Relaxed structures from a DFT study of a vacancy of N at the 180° domain wall on (21-30) in wurtzite AlN

They can include metastable forms and reference structures, such as a clean host or a free molecule. Learned potentials proposed many of the starting structures, and made any amorphous part.

The defect with the wall at one place (Al162N161, charge +3), relaxed in r2SCAN+rVV10:
323
Lattice="14.9181 0 0 0 8.2116 0 -0.0002 2.931 27.5021" pbc="T T T"
N 2.645 0.241 0.374
N 7.617 0.241 0.376
N 12.589 0.241 0.379
Al 4.559 0.25 0.377
Al 9.53 0.25 0.381
Al 14.503 0.25 0.38
N 0.158 1.98 0.714
Al 2.073 1.97 0.714
N 5.131 1.981 0.712
Al 7.046 1.971 0.715
N 10.103 1.981 0.716
Al 12.017 1.97 0.717
N 2.644 5.527 1.397
Al 4.564 5.528 1.399
N 7.616 5.527 1.398
Al 9.535 5.528 1.403
N 12.589 5.527 1.401
Al 14.508 5.528 1.4
N 0.175 7.276 1.708
Al 2.06 7.271 1.696
N 5.147 7.277 1.707
Al 7.033 7.272 1.698
N 10.119 7.277 1.712
Al 12.004 7.271 1.7
N 2.659 2.59 2.386
Al 4.549 2.588 2.375
N 7.632 2.59 2.389
Al 9.521 2.588 2.38
N 12.604 2.59 2.391
Al 14.494 2.587 2.376
N 0.174 4.339 2.726
Al 2.065 4.345 2.712
N 5.147 4.34 2.725
Al 7.037 4.345 2.714
N 10.119 4.34 2.731
Al 12.009 4.345 2.716
N 2.657 7.867 3.398
Al 4.554 7.868 3.392
N 7.63 7.867 3.401
Al 9.525 7.868 3.398
N 12.602 7.866 3.404
Al 14.498 7.867 3.391
N 0.172 1.412 3.737
Al 2.069 1.411 3.728
N 5.144 1.413 3.737
Al 7.041 1.412 3.731
N 10.117 1.414 3.744
Al 12.012 1.412 3.733
N 2.659 4.931 4.417
Al 4.556 4.931 4.406
N 7.631 4.931 4.42
Al 9.526 4.931 4.412
N 12.604 4.931 4.422
Al 14.5 4.929 4.405
N 0.174 6.688 4.748
Al 2.073 6.69 4.736
N 5.146 6.69 4.75
Al 7.044 6.691 4.74
Al 12.015 6.69 4.742
N 10.118 6.69 4.759
N 2.66 2 5.431
Al 4.558 2 5.415
N 7.632 2 5.435
Al 9.528 2 5.423
N 12.605 2 5.438
Al 14.502 1.998 5.412
N 0.175 3.754 5.768
Al 2.073 3.757 5.752
N 5.146 3.757 5.769
Al 7.043 3.758 5.756
N 10.119 3.758 5.779
Al 12.013 3.758 5.757
N 2.661 7.279 6.446
Al 4.559 7.28 6.425
N 7.632 7.278 6.449
Al 9.527 7.279 6.436
Al 14.503 7.28 6.416
N 12.608 7.277 6.455
N 0.175 0.823 6.782
Al 2.074 0.826 6.763
N 5.146 0.825 6.783
Al 7.043 0.825 6.768
N 10.119 0.826 6.793
Al 12.013 0.824 6.769
Al 4.559 4.345 7.44
Al 14.502 4.34 7.433
N 2.661 4.345 7.464
N 7.631 4.347 7.467
Al 9.525 4.347 7.452
N 12.607 4.346 7.472
N 0.181 6.097 7.783
Al 2.082 6.103 7.776
N 5.144 6.104 7.795
Al 7.042 6.105 7.781
N 10.119 6.106 7.814
Al 12.01 6.103 7.781
Al 14.502 1.419 8.442
N 2.658 1.416 8.478
Al 4.559 1.415 8.453
N 7.63 1.413 8.481
Al 9.524 1.413 8.465
N 12.608 1.412 8.487
N 0.174 3.174 8.818
Al 2.077 3.174 8.795
N 5.144 3.171 8.813
Al 7.041 3.17 8.795
N 10.116 3.172 8.828
Al 12.006 3.168 8.793
Al 14.503 6.703 9.413
N 2.657 6.693 9.5
Al 4.56 6.697 9.459
N 7.627 6.695 9.498
Al 9.518 6.698 9.482
N 12.612 6.69 9.515
N 0.178 8.445 9.821
Al 2.086 8.456 9.807
N 5.139 8.452 9.829
Al 7.037 8.453 9.811
N 10.117 8.455 9.845
Al 12.003 8.455 9.812
N 2.662 3.766 10.513
Al 4.561 3.762 10.479
N 7.623 3.755 10.512
Al 9.512 3.757 10.496
N 12.599 3.759 10.519
Al 14.485 3.769 10.465
N 0.189 5.515 10.838
Al 2.099 5.516 10.837
N 5.147 5.518 10.833
Al 7.042 5.513 10.819
Al 11.968 5.502 10.812
N 10.094 5.52 10.866
Al 4.557 9.04 11.5
N 7.626 9.042 11.525
Al 9.51 9.035 11.521
N 12.618 9.048 11.54
N 2.66 9.052 11.527
Al 14.504 9.061 11.456
N 0.207 2.597 11.832
N 5.142 2.583 11.849
Al 7.034 2.581 11.846
Al 11.979 2.592 11.844
Al 2.11 2.604 11.858
N 10.105 2.586 11.885
Al 14.375 6.362 12.244
N 2.678 6.123 12.544
Al 4.595 6.171 12.47
N 7.581 6.094 12.556
Al 9.483 6.105 12.552
N 12.612 6.106 12.556
Al 2.115 7.87 12.849
N 0.174 7.894 12.854
N 5.13 7.885 12.863
Al 7.054 7.87 12.85
N 10.081 7.85 12.864
Al 11.976 7.881 12.86
Al 14.445 2.868 13.461
Al 4.623 3.103 13.532
Al 9.484 3.205 13.54
N 12.645 3.209 13.543
N 2.632 3.18 13.566
N 7.548 3.191 13.554
N 4.908 4.944 13.926
Al 7.012 4.924 13.885
N 10.095 4.926 13.877
Al 11.987 4.924 13.882
Al 2.802 4.959 13.963
N 2.169 8.447 14.637
N 7.151 8.445 14.637
Al 10.17 8.465 14.648
N 12.108 8.46 14.635
Al 0.279 8.434 14.661
Al 5.248 8.45 14.654
Al 2.754 1.963 15
N 4.662 1.964 14.991
Al 7.703 1.968 14.996
N 9.622 1.996 14.967
Al 12.638 1.973 15.029
N 14.597 1.953 15.003
N 2.164 5.511 15.616
N 7.12 5.517 15.642
N 12.127 5.521 15.643
Al 5.242 5.539 15.733
Al 10.189 5.526 15.672
Al 0.385 5.634 16.02
Al 2.777 7.314 15.99
N 4.638 7.275 15.982
Al 7.73 7.27 15.977
N 9.615 7.272 15.97
Al 12.67 7.272 15.976
N 14.582 7.282 15.982
Al 0.276 2.574 16.684
N 2.155 2.574 16.656
Al 5.25 2.574 16.675
N 7.13 2.586 16.656
Al 10.19 2.59 16.663
N 12.091 2.599 16.665
Al 2.77 4.301 17.038
N 4.636 4.333 16.999
Al 7.723 4.34 17
N 9.612 4.347 16.985
N 14.583 4.324 17.007
Al 12.67 4.352 17.004
Al 0.251 7.904 17.738
N 2.142 7.853 17.661
Al 5.247 7.867 17.702
N 7.135 7.858 17.659
Al 10.203 7.865 17.686
N 12.108 7.865 17.659
Al 2.753 9.613 18.039
N 4.641 9.619 18.009
Al 7.723 9.617 18.026
N 9.619 9.623 18.002
Al 12.671 9.625 18.037
N 14.576 9.64 18.015
N 2.141 4.926 18.674
Al 5.242 4.928 18.719
N 7.13 4.928 18.676
Al 10.201 4.93 18.704
N 12.104 4.929 18.682
Al 0.251 4.919 18.771
Al 2.748 6.685 19.047
N 4.639 6.684 19.017
Al 7.723 6.687 19.037
N 9.62 6.689 19.018
Al 12.675 6.69 19.041
N 14.584 6.684 19.017
Al 0.253 10.208 19.738
N 2.148 10.205 19.699
Al 5.236 10.206 19.724
N 7.129 10.206 19.697
Al 10.197 10.207 19.719
N 12.095 10.207 19.705
N 4.637 3.752 20.036
N 9.615 3.756 20.034
Al 2.746 3.748 20.064
N 14.574 3.745 20.058
Al 7.72 3.754 20.052
Al 12.673 3.753 20.063
Al 0.255 7.275 20.746
N 2.15 7.272 20.711
Al 5.233 7.274 20.735
N 7.127 7.274 20.709
Al 10.201 7.275 20.733
N 12.1 7.275 20.715
Al 2.744 9.03 21.075
N 4.639 9.031 21.052
Al 7.717 9.032 21.07
N 9.613 9.033 21.053
Al 12.682 9.032 21.076
N 14.582 9.029 21.057
N 2.149 4.341 21.728
Al 5.232 4.341 21.748
N 7.127 4.341 21.725
Al 10.198 4.342 21.748
N 12.095 4.343 21.734
Al 0.254 4.339 21.767
Al 2.744 6.099 22.085
N 4.639 6.098 22.065
Al 7.717 6.1 22.081
N 9.613 6.1 22.067
Al 12.684 6.099 22.086
N 14.583 6.097 22.07
N 2.152 9.62 22.747
N 7.127 9.62 22.746
Al 0.254 9.618 22.769
Al 5.23 9.619 22.763
Al 10.199 9.62 22.763
N 12.098 9.62 22.751
Al 2.746 3.166 23.095
N 4.64 3.167 23.081
Al 7.718 3.168 23.092
N 9.612 3.168 23.083
Al 12.686 3.167 23.098
N 14.583 3.164 23.09
Al 0.257 6.687 23.776
N 2.154 6.685 23.76
Al 5.232 6.687 23.77
N 7.128 6.685 23.759
Al 10.202 6.688 23.772
N 12.1 6.686 23.763
Al 2.747 8.441 24.108
N 4.642 8.443 24.099
Al 7.719 8.442 24.106
N 9.615 8.444 24.102
Al 12.69 8.442 24.11
N 14.586 8.442 24.104
Al 0.261 3.752 24.794
N 2.151 3.758 24.774
Al 5.235 3.753 24.788
N 7.125 3.758 24.773
Al 10.205 3.754 24.789
N 12.096 3.759 24.778
Al 2.751 5.51 25.125
N 4.639 5.508 25.111
Al 7.723 5.511 25.124
N 9.612 5.509 25.114
Al 12.694 5.511 25.127
N 14.584 5.507 25.114
Al 0.265 9.038 25.807
N 2.151 9.033 25.792
Al 5.24 9.038 25.804
N 7.125 9.033 25.791
Al 10.21 9.038 25.806
N 12.096 9.033 25.795
Al 2.736 10.781 26.101
N 4.655 10.782 26.102
Al 7.708 10.782 26.101
N 9.628 10.783 26.105
Al 12.679 10.781 26.105
N 14.599 10.781 26.106
Al 0.252 6.128 26.788
N 2.167 6.118 26.786
Al 5.227 6.128 26.785
N 7.141 6.118 26.786
Al 10.197 6.128 26.788
N 12.112 6.117 26.79
Al 2.74 7.848 27.122
Al 7.713 7.848 27.123
Al 12.684 7.848 27.125
N 4.654 7.857 27.124
N 9.627 7.858 27.128
N 14.598 7.857 27.127

The defect with the wall at one place (Al162N161, charge +3), relaxed in r2SCAN+rVV10:
323
Lattice="14.9181 0 0 0 8.2116 0 -0.0002 2.931 27.5021" pbc="T T T"
N 2.645 0.24 0.374
N 7.617 0.241 0.375
N 12.589 0.24 0.378
Al 4.559 0.251 0.377
Al 9.53 0.25 0.38
Al 14.503 0.25 0.38
N 0.158 1.98 0.715
Al 2.073 1.97 0.714
N 5.131 1.981 0.712
Al 7.046 1.97 0.715
N 10.103 1.981 0.716
Al 12.017 1.97 0.717
N 2.643 5.527 1.397
Al 4.563 5.528 1.399
N 7.616 5.527 1.398
Al 9.535 5.528 1.402
N 12.588 5.527 1.401
Al 14.508 5.528 1.401
N 0.174 7.276 1.708
Al 2.06 7.271 1.695
N 5.147 7.277 1.707
Al 7.032 7.272 1.697
N 10.119 7.277 1.712
Al 12.003 7.271 1.699
N 2.658 2.59 2.387
Al 4.548 2.587 2.375
N 7.631 2.59 2.389
Al 9.52 2.587 2.379
N 12.603 2.59 2.391
Al 14.493 2.587 2.376
N 0.173 4.339 2.727
Al 2.064 4.344 2.712
N 5.146 4.339 2.725
Al 7.036 4.345 2.714
N 10.118 4.34 2.731
Al 12.008 4.345 2.716
N 2.656 7.867 3.398
Al 4.552 7.868 3.392
N 7.629 7.867 3.4
Al 9.524 7.868 3.398
N 12.601 7.866 3.404
Al 14.496 7.867 3.391
N 0.17 1.412 3.739
Al 2.068 1.411 3.728
N 5.143 1.413 3.738
Al 7.04 1.411 3.731
N 10.115 1.414 3.744
Al 12.011 1.411 3.733
N 2.657 4.93 4.418
Al 4.554 4.93 4.406
N 7.63 4.931 4.419
Al 9.525 4.931 4.412
N 12.603 4.93 4.423
Al 14.499 4.929 4.406
N 0.172 6.688 4.748
Al 2.071 6.69 4.736
N 5.144 6.689 4.749
Al 7.042 6.69 4.738
Al 12.013 6.69 4.741
N 10.117 6.69 4.759
N 2.658 2 5.433
Al 4.556 1.999 5.415
N 7.63 2 5.435
Al 9.526 2 5.422
N 12.604 1.999 5.439
Al 14.5 1.998 5.413
N 0.173 3.754 5.771
Al 2.071 3.757 5.753
N 5.144 3.756 5.769
Al 7.041 3.758 5.755
N 10.117 3.758 5.779
Al 12.012 3.757 5.757
N 2.659 7.279 6.446
Al 4.557 7.279 6.423
N 7.63 7.278 6.448
Al 9.526 7.279 6.434
Al 14.501 7.28 6.416
N 12.606 7.277 6.455
N 0.173 0.823 6.785
Al 2.072 0.825 6.765
N 5.143 0.825 6.784
Al 7.041 0.825 6.768
N 10.117 0.825 6.794
Al 12.011 0.824 6.77
Al 4.556 4.344 7.44
Al 14.5 4.34 7.437
N 2.657 4.344 7.466
N 7.629 4.346 7.467
Al 9.523 4.346 7.451
N 12.605 4.345 7.473
N 0.179 6.098 7.783
Al 2.08 6.103 7.776
N 5.141 6.103 7.793
Al 7.039 6.104 7.779
N 10.117 6.105 7.811
Al 12.008 6.102 7.78
Al 14.499 1.42 8.445
N 2.655 1.416 8.48
Al 4.555 1.415 8.453
N 7.627 1.412 8.482
Al 9.521 1.413 8.465
N 12.605 1.411 8.489
N 0.17 3.174 8.827
Al 2.073 3.173 8.798
N 5.14 3.171 8.815
Al 7.037 3.17 8.795
N 10.113 3.172 8.829
Al 12.004 3.168 8.793
Al 14.502 6.703 9.412
N 2.654 6.692 9.499
Al 4.556 6.696 9.455
N 7.624 6.695 9.494
Al 9.514 6.697 9.477
N 12.611 6.689 9.514
N 0.175 8.446 9.828
Al 2.085 8.454 9.812
N 5.135 8.45 9.829
Al 7.034 8.451 9.813
N 10.116 8.452 9.844
Al 12.003 8.452 9.816
N 2.657 3.764 10.518
Al 4.559 3.759 10.483
N 7.619 3.758 10.511
Al 9.507 3.757 10.497
N 12.595 3.76 10.522
Al 14.482 3.769 10.476
N 0.188 5.519 10.834
Al 2.099 5.519 10.839
N 5.144 5.52 10.829
Al 7.039 5.517 10.817
Al 11.966 5.505 10.812
N 10.092 5.523 10.864
N 2.648 9.046 11.533
Al 4.553 9.044 11.496
N 7.62 9.033 11.527
Al 9.508 9.034 11.514
N 12.612 9.042 11.545
Al 14.503 9.07 11.458
Al 7.038 2.579 11.84
Al 11.964 2.586 11.831
N 0.187 2.612 11.863
Al 2.103 2.604 11.861
N 5.142 2.585 11.853
N 10.091 2.586 11.882
Al 14.376 6.363 12.237
N 2.673 6.123 12.544
Al 9.483 6.1 12.547
Al 4.597 6.168 12.464
N 7.576 6.1 12.551
N 12.612 6.106 12.556
N 0.184 7.891 12.882
Al 2.095 7.872 12.885
N 5.141 7.887 12.881
Al 7.032 7.879 12.882
N 10.1 7.854 12.887
Al 11.97 7.889 12.902
Al 14.379 2.827 13.5
Al 4.598 3.082 13.55
N 2.679 3.163 13.575
N 7.577 3.18 13.565
Al 9.479 3.18 13.571
N 12.609 3.186 13.567
N 4.907 4.942 13.919
Al 7.02 4.925 13.875
N 10.085 4.923 13.872
Al 11.978 4.926 13.873
Al 2.822 4.957 13.96
Al 14.512 8.443 14.583
N 2.64 8.463 14.565
Al 4.574 8.465 14.568
N 7.605 8.46 14.56
Al 9.511 8.476 14.561
N 12.61 8.476 14.56
N 0.179 1.986 14.91
Al 2.108 1.992 14.913
N 5.132 1.98 14.921
Al 7.049 1.977 14.915
N 10.086 2.002 14.894
Al 11.978 1.979 14.926
N 2.163 5.501 15.609
N 7.12 5.512 15.634
N 12.126 5.516 15.634
Al 5.246 5.542 15.725
Al 10.191 5.531 15.664
Al 0.391 5.628 16.012
Al 7.716 7.25 16.004
Al 2.759 7.291 16.02
N 4.646 7.259 16.005
N 9.633 7.263 15.986
Al 12.656 7.251 16.009
N 14.604 7.269 16.012
Al 0.263 2.584 16.716
N 2.169 2.583 16.681
Al 5.242 2.586 16.71
N 7.152 2.591 16.677
Al 10.18 2.598 16.699
N 12.114 2.594 16.671
Al 2.778 4.298 17.038
N 4.639 4.339 16.997
Al 7.73 4.335 16.996
Al 12.673 4.339 16.995
N 14.582 4.328 17.007
N 9.614 4.351 16.982
Al 0.257 7.902 17.736
N 2.141 7.857 17.669
Al 5.248 7.867 17.695
N 7.132 7.862 17.661
Al 10.205 7.865 17.68
N 12.104 7.868 17.664
Al 2.757 9.616 18.034
N 4.64 9.615 18.011
Al 7.728 9.619 18.021
N 9.617 9.618 18.006
Al 12.676 9.628 18.024
N 14.575 9.633 18.016
N 2.144 4.931 18.673
Al 5.246 4.934 18.72
N 7.134 4.931 18.672
Al 10.205 4.935 18.703
N 12.107 4.93 18.675
Al 0.253 4.925 18.772
N 4.642 6.688 19.02
Al 7.725 6.688 19.04
N 9.621 6.692 19.018
Al 12.678 6.689 19.044
N 14.585 6.687 19.022
Al 2.752 6.687 19.052
Al 0.256 10.207 19.741
N 2.151 10.205 19.699
Al 5.239 10.206 19.727
N 7.131 10.206 19.696
Al 10.202 10.206 19.722
N 12.099 10.205 19.701
N 4.64 3.753 20.033
Al 7.721 3.754 20.049
N 9.618 3.756 20.03
Al 2.748 3.749 20.062
N 14.576 3.745 20.055
Al 12.674 3.752 20.058
Al 0.256 7.276 20.748
N 2.151 7.274 20.714
Al 5.235 7.276 20.736
N 7.129 7.275 20.711
Al 10.202 7.276 20.733
N 12.101 7.275 20.715
Al 2.746 9.032 21.076
N 4.64 9.032 21.053
Al 7.719 9.033 21.07
N 9.615 9.033 21.054
Al 12.684 9.033 21.074
N 14.583 9.03 21.058
N 2.151 4.342 21.727
Al 5.234 4.341 21.748
N 7.129 4.342 21.723
Al 10.2 4.342 21.746
N 12.098 4.342 21.731
Al 0.255 4.34 21.765
Al 2.746 6.099 22.087
N 4.641 6.099 22.066
Al 7.718 6.1 22.081
N 9.614 6.1 22.067
Al 12.685 6.099 22.086
N 14.584 6.097 22.071
N 2.153 9.621 22.748
N 7.128 9.621 22.747
Al 0.255 9.619 22.77
Al 5.232 9.62 22.764
Al 10.201 9.62 22.764
N 12.1 9.62 22.75
Al 2.747 3.167 23.095
N 4.641 3.168 23.081
Al 7.719 3.168 23.091
N 9.614 3.169 23.082
Al 12.687 3.168 23.097
N 14.584 3.165 23.09
Al 0.258 6.687 23.777
N 2.155 6.685 23.761
Al 5.233 6.687 23.771
N 7.129 6.685 23.759
Al 10.204 6.688 23.772
N 12.101 6.685 23.763
Al 2.748 8.442 24.109
N 4.643 8.443 24.1
Al 7.721 8.442 24.106
N 9.616 8.444 24.102
Al 12.691 8.442 24.11
N 14.587 8.442 24.104
Al 0.262 3.753 24.794
N 2.152 3.759 24.774
Al 5.236 3.754 24.788
N 7.126 3.759 24.772
Al 10.207 3.754 24.789
N 12.097 3.759 24.777
Al 2.751 5.511 25.126
N 4.64 5.509 25.112
Al 7.724 5.511 25.124
N 9.613 5.509 25.114
Al 12.695 5.511 25.128
N 14.585 5.508 25.115
Al 0.266 9.038 25.808
N 2.151 9.033 25.792
Al 5.24 9.039 25.805
N 7.125 9.033 25.791
Al 10.211 9.039 25.806
N 12.097 9.033 25.794
Al 2.737 10.781 26.101
N 4.656 10.783 26.102
Al 7.709 10.782 26.101
N 9.629 10.783 26.104
Al 12.68 10.782 26.104
N 14.6 10.782 26.106
Al 0.253 6.128 26.789
N 2.167 6.118 26.787
Al 5.227 6.129 26.786
N 7.141 6.118 26.787
Al 10.198 6.128 26.789
N 12.113 6.117 26.79
Al 2.74 7.847 27.123
Al 7.713 7.848 27.123
Al 12.684 7.848 27.125
N 4.654 7.858 27.124
N 9.627 7.858 27.128
N 14.598 7.857 27.127

The defect with the wall at one place (Al162N161, charge +3), relaxed in r2SCAN+rVV10:
323
Lattice="14.9181 0 0 0 8.2116 0 -0.0002 2.931 27.5021" pbc="T T T"
N 2.647 0.24 0.375
N 7.62 0.24 0.377
N 12.591 0.239 0.377
Al 14.505 0.25 0.379
Al 4.561 0.25 0.379
Al 9.534 0.25 0.382
N 0.159 1.98 0.714
Al 2.074 1.969 0.714
N 5.133 1.98 0.714
Al 7.048 1.969 0.716
N 10.105 1.98 0.717
Al 12.019 1.969 0.717
N 2.644 5.527 1.397
Al 4.564 5.528 1.399
N 7.617 5.527 1.399
Al 9.536 5.528 1.403
N 12.589 5.527 1.399
Al 14.509 5.528 1.399
N 0.174 7.276 1.708
Al 2.06 7.271 1.694
N 5.148 7.276 1.708
Al 7.033 7.271 1.697
N 10.12 7.277 1.713
Al 12.005 7.271 1.698
N 2.659 2.59 2.387
Al 4.548 2.588 2.375
N 7.632 2.59 2.39
Al 9.521 2.588 2.379
N 12.604 2.589 2.391
Al 14.493 2.587 2.375
N 0.173 4.339 2.726
Al 2.064 4.344 2.711
N 5.146 4.339 2.725
Al 7.037 4.345 2.713
N 10.119 4.34 2.731
Al 12.008 4.345 2.714
N 2.655 7.867 3.397
Al 4.552 7.869 3.391
N 7.628 7.867 3.401
Al 9.523 7.868 3.397
N 12.6 7.867 3.403
Al 14.495 7.868 3.389
N 0.169 1.412 3.738
Al 2.067 1.411 3.727
N 5.142 1.413 3.737
Al 7.039 1.411 3.731
N 10.115 1.414 3.744
Al 12.01 1.411 3.732
N 2.656 4.931 4.416
Al 4.552 4.931 4.404
N 7.629 4.931 4.419
Al 9.523 4.931 4.41
N 12.602 4.931 4.421
Al 14.497 4.93 4.404
N 0.17 6.689 4.747
Al 2.069 6.691 4.732
N 5.142 6.69 4.748
Al 7.04 6.691 4.738
Al 12.011 6.69 4.739
N 10.115 6.69 4.758
N 2.655 2.001 5.43
Al 4.553 2 5.413
N 7.628 2.001 5.435
Al 9.523 2 5.421
N 12.601 2 5.438
Al 14.497 1.999 5.411
Al 2.068 3.757 5.749
N 0.17 3.755 5.769
N 5.141 3.757 5.767
Al 7.038 3.758 5.754
N 10.114 3.759 5.777
Al 12.009 3.758 5.754
N 2.655 7.281 6.442
Al 4.553 7.281 6.421
N 7.627 7.279 6.447
Al 9.521 7.28 6.433
Al 14.497 7.282 6.413
N 12.602 7.279 6.453
N 0.169 0.825 6.783
Al 2.068 0.826 6.761
N 5.139 0.825 6.782
Al 7.036 0.825 6.767
N 10.113 0.826 6.793
Al 12.006 0.825 6.768
Al 4.551 4.346 7.437
Al 9.518 4.348 7.448
Al 14.495 4.342 7.433
N 2.653 4.346 7.462
N 7.624 4.348 7.464
N 12.6 4.348 7.47
N 0.174 6.099 7.781
Al 2.074 6.104 7.769
N 5.137 6.104 7.79
Al 7.034 6.106 7.777
N 10.112 6.107 7.811
Al 12.002 6.104 7.778
Al 14.493 1.422 8.442
N 2.649 1.417 8.477
Al 4.549 1.416 8.451
N 7.621 1.413 8.481
Al 9.515 1.415 8.462
N 12.6 1.413 8.487
N 0.164 3.176 8.823
Al 2.067 3.174 8.791
N 5.133 3.173 8.81
Al 7.03 3.171 8.791
N 10.108 3.174 8.825
Al 11.997 3.17 8.789
Al 14.493 6.707 9.408
N 2.648 6.694 9.489
Al 4.55 6.698 9.451
N 7.618 6.697 9.493
Al 9.507 6.7 9.476
N 12.603 6.692 9.511
N 0.168 8.449 9.825
Al 2.077 8.454 9.805
N 5.128 8.451 9.827
Al 7.027 8.453 9.812
N 10.108 8.454 9.843
Al 11.994 8.455 9.811
N 2.649 3.766 10.511
Al 4.554 3.761 10.477
N 7.611 3.76 10.506
Al 9.498 3.758 10.49
N 12.587 3.763 10.516
Al 14.473 3.773 10.471
N 0.177 5.524 10.834
Al 2.087 5.521 10.821
N 5.137 5.522 10.823
Al 7.034 5.518 10.819
Al 11.956 5.506 10.809
N 10.083 5.522 10.861
N 2.64 9.044 11.528
Al 4.549 9.043 11.496
N 7.611 9.038 11.527
Al 9.498 9.037 11.514
N 12.603 9.047 11.542
Al 14.495 9.072 11.457
Al 2.092 2.599 11.844
N 5.135 2.586 11.845
Al 7.032 2.585 11.838
Al 11.954 2.593 11.825
N 0.177 2.616 11.858
N 10.083 2.591 11.876
Al 14.356 6.374 12.232
N 2.665 6.127 12.523
Al 9.479 6.101 12.541
N 12.589 6.106 12.55
Al 4.604 6.171 12.461
N 7.57 6.096 12.553
N 0.167 7.901 12.886
Al 2.087 7.878 12.881
N 5.132 7.894 12.885
Al 7.028 7.877 12.876
N 10.083 7.86 12.886
Al 11.954 7.891 12.883
Al 14.366 2.826 13.496
Al 4.606 3.082 13.544
N 2.675 3.152 13.555
N 7.575 3.187 13.559
Al 9.476 3.179 13.563
N 12.591 3.184 13.563
Al 2.762 4.94 13.904
N 4.971 4.934 13.901
Al 6.973 4.932 13.902
N 10.106 4.932 13.903
Al 11.983 4.939 13.91
N 7.612 8.447 14.578
Al 14.474 8.435 14.609
N 2.658 8.45 14.579
Al 4.554 8.453 14.598
Al 9.485 8.454 14.586
N 12.597 8.455 14.573
N 0.17 1.988 14.905
Al 2.11 1.994 14.909
N 5.128 1.982 14.916
Al 7.052 1.985 14.904
N 10.067 1.994 14.884
Al 11.959 1.978 14.906
N 2.647 5.528 15.613
N 7.552 5.519 15.573
Al 9.481 5.542 15.573
N 12.626 5.538 15.571
Al 4.634 5.56 15.683
N 0.206 7.317 15.924
Al 2.127 7.279 15.938
N 5.127 7.296 15.938
Al 7.046 7.278 15.932
N 10.077 7.268 15.907
Al 11.963 7.284 15.912
Al 14.406 5.701 15.971
Al 0.274 2.588 16.713
N 2.173 2.583 16.675
Al 5.252 2.585 16.708
N 7.159 2.577 16.672
Al 10.161 2.591 16.688
N 12.093 2.558 16.66
N 4.674 4.316 17.039
Al 7.706 4.311 17.037
N 9.628 4.339 16.995
Al 12.627 4.261 17.048
Al 2.765 4.301 17.058
N 14.584 4.301 17.061
N 2.199 7.873 17.701
Al 5.246 7.881 17.741
N 7.16 7.866 17.697
Al 10.182 7.867 17.719
N 12.116 7.854 17.673
Al 0.305 7.909 17.77
Al 2.78 9.621 18.033
N 4.655 9.626 18.019
Al 7.733 9.612 18.027
N 9.617 9.617 18.007
Al 12.691 9.598 18.017
N 14.585 9.627 18.009
N 2.166 4.93 18.694
Al 5.259 4.928 18.729
N 7.142 4.93 18.692
Al 10.2 4.93 18.7
N 12.096 4.925 18.682
Al 0.289 4.922 18.759
N 4.656 6.681 19.031
Al 7.73 6.687 19.045
N 9.62 6.682 19.027
Al 12.688 6.685 19.035
N 14.591 6.679 19.004
Al 2.773 6.686 19.051
Al 0.268 10.213 19.738
N 2.162 10.209 19.7
Al 5.25 10.211 19.737
N 7.141 10.207 19.703
Al 10.212 10.207 19.723
N 12.11 10.202 19.691
N 4.653 3.754 20.05
N 9.626 3.753 20.035
Al 2.762 3.749 20.073
Al 12.688 3.747 20.064
Al 7.73 3.75 20.064
N 14.588 3.751 20.054
Al 0.266 7.272 20.745
N 2.159 7.271 20.715
Al 5.246 7.274 20.748
N 7.139 7.273 20.72
Al 10.212 7.271 20.739
N 12.11 7.269 20.71
Al 2.752 9.031 21.074
N 4.648 9.03 21.057
Al 7.727 9.031 21.074
N 9.625 9.03 21.053
Al 12.693 9.029 21.069
N 14.592 9.027 21.051
N 2.159 4.341 21.736
N 7.137 4.341 21.735
Al 10.208 4.339 21.749
N 12.105 4.339 21.731
Al 0.264 4.338 21.764
Al 5.242 4.341 21.759
Al 2.752 6.098 22.089
N 4.647 6.098 22.073
Al 7.726 6.099 22.088
N 9.623 6.097 22.07
Al 12.693 6.097 22.085
N 14.591 6.096 22.068
N 2.16 9.619 22.748
N 12.108 9.617 22.746
Al 0.262 9.617 22.767
Al 5.238 9.619 22.768
N 7.135 9.619 22.75
Al 10.209 9.618 22.765
Al 2.753 3.165 23.099
N 4.648 3.166 23.088
Al 7.726 3.166 23.098
N 9.622 3.166 23.084
Al 12.695 3.165 23.097
N 14.591 3.163 23.088
Al 0.264 6.686 23.775
N 2.16 6.684 23.763
Al 5.239 6.687 23.777
N 7.135 6.684 23.765
Al 10.21 6.686 23.775
N 12.107 6.683 23.762
Al 2.753 8.441 24.109
N 4.648 8.442 24.103
Al 7.726 8.441 24.11
N 9.622 8.442 24.102
Al 12.697 8.44 24.108
N 14.592 8.441 24.102
Al 0.266 3.751 24.794
N 2.156 3.757 24.777
Al 5.241 3.752 24.793
N 7.131 3.758 24.777
Al 10.212 3.752 24.791
N 12.102 3.757 24.776
Al 2.755 5.509 25.127
N 4.644 5.507 25.115
Al 7.729 5.51 25.128
N 9.618 5.507 25.115
Al 12.699 5.509 25.127
N 14.589 5.506 25.113
Al 0.27 9.037 25.807
N 2.155 9.032 25.792
Al 5.244 9.038 25.807
N 7.129 9.032 25.794
Al 10.216 9.037 25.807
N 12.101 9.032 25.792
Al 2.74 10.78 26.103
N 4.659 10.781 26.105
Al 7.713 10.78 26.104
N 9.633 10.782 26.106
Al 12.683 10.78 26.103
N 14.603 10.78 26.105
Al 0.255 6.128 26.787
N 2.169 6.117 26.787
Al 5.23 6.128 26.788
N 7.144 6.117 26.789
Al 10.201 6.128 26.789
N 12.116 6.116 26.789
Al 2.743 7.847 27.123
Al 7.716 7.847 27.125
Al 12.687 7.846 27.124
N 4.656 7.857 27.126
N 9.63 7.857 27.128
N 14.601 7.856 27.126
